Relaxed structures: I4/mcm FeSn2(110) on R-3 MgPdF6(01-12)

1 cell of FeSn2(110) on 2 of MgPdF6(01-12), with [001] along [01-1-1]; the film is strained by +4.8% and +0.2% in the plane and −2.8% along its normal. The learned potential PET-MAD placed the film on the substrate, for up to three pairs of terminations. DFT then relaxed up to 6 Å on each side of the interface, with the rest of the substrate held and the rest of the film rigid, and the same atoms of each slab alone.

The strained slab of I4/mcm FeSn2(110) alone (12 Fe and 24 Sn atoms), relaxed in r2SCAN+rVV10:
36
Lattice="0 5.3086 0 -9.718 0 0 0 0 25.6" pbc="T T F"
Sn -4.664 0.827 6.616
Sn -9.523 3.481 6.616
Fe -7.093 2.153 7.608
Fe -2.234 2.154 7.608
Fe -7.093 4.809 7.608
Fe -2.234 4.808 7.608
Sn -9.522 0.827 8.028
Sn -4.663 3.481 8.028
Sn -6.183 0.827 9.797
Sn -3.143 0.827 9.797
Sn -8.002 3.481 9.797
Sn -1.324 3.481 9.797
Sn -9.523 0.826 11.108
Sn -4.663 3.481 11.108
Fe -7.093 2.154 12.074
Fe -2.234 2.154 12.074
Fe -7.093 4.808 12.074
Fe -2.234 4.808 12.074
Sn -4.663 0.826 12.875
Sn -9.523 3.481 12.875
Sn -7.956 0.826 14.327
Sn -1.371 0.826 14.327
Sn -6.23 3.481 14.327
Sn -3.097 3.481 14.327
Sn -4.663 0.826 15.779
Sn -9.523 3.481 15.779
Fe -7.093 2.154 16.58
Fe -2.234 2.154 16.58
Fe -7.093 4.808 16.58
Fe -2.234 4.808 16.58
Sn -9.523 0.826 17.381
Sn -4.663 3.481 17.381
Sn -6.23 0.826 18.833
Sn -3.097 0.826 18.833
Sn -7.956 3.481 18.833
Sn -1.371 3.481 18.833

The strained slab of I4/mcm FeSn2(110) alone (12 Fe and 24 Sn atoms), relaxed in r2SCAN+rVV10:
36
Lattice="0 5.3086 0 -9.718 0 0 0 0 26.88" pbc="T T F"
Sn -9.143 5.13 6.638
Sn -2.587 5.13 6.637
Sn -1.007 2.476 7.772
Sn -5.865 5.131 7.878
Fe -8.322 1.105 8.936
Fe -3.407 1.105 8.936
Fe -8.322 3.849 8.936
Fe -3.407 3.849 8.936
Sn -5.865 2.476 9.417
Sn -1.006 5.131 9.598
Sn -9.205 2.476 11.173
Sn -2.524 2.476 11.173
Sn -7.381 5.131 11.176
Sn -4.348 5.131 11.176
Sn -5.865 2.476 12.639
Sn -1.006 5.131 12.639
Fe -8.294 1.149 13.44
Fe -3.435 1.149 13.44
Fe -8.294 3.804 13.44
Fe -3.435 3.804 13.44
Sn -1.006 2.476 14.241
Sn -5.865 5.131 14.241
Sn -7.431 2.476 15.693
Sn -4.299 2.476 15.693
Sn -9.158 5.131 15.693
Sn -2.572 5.131 15.693
Sn -1.006 2.476 17.145
Sn -5.865 5.131 17.145
Fe -8.294 1.149 17.946
Fe -3.435 1.149 17.946
Fe -8.294 3.804 17.946
Fe -3.435 3.804 17.946
Sn -5.865 2.476 18.747
Sn -1.006 5.131 18.747
Sn -9.158 2.476 20.199
Sn -2.572 2.476 20.199
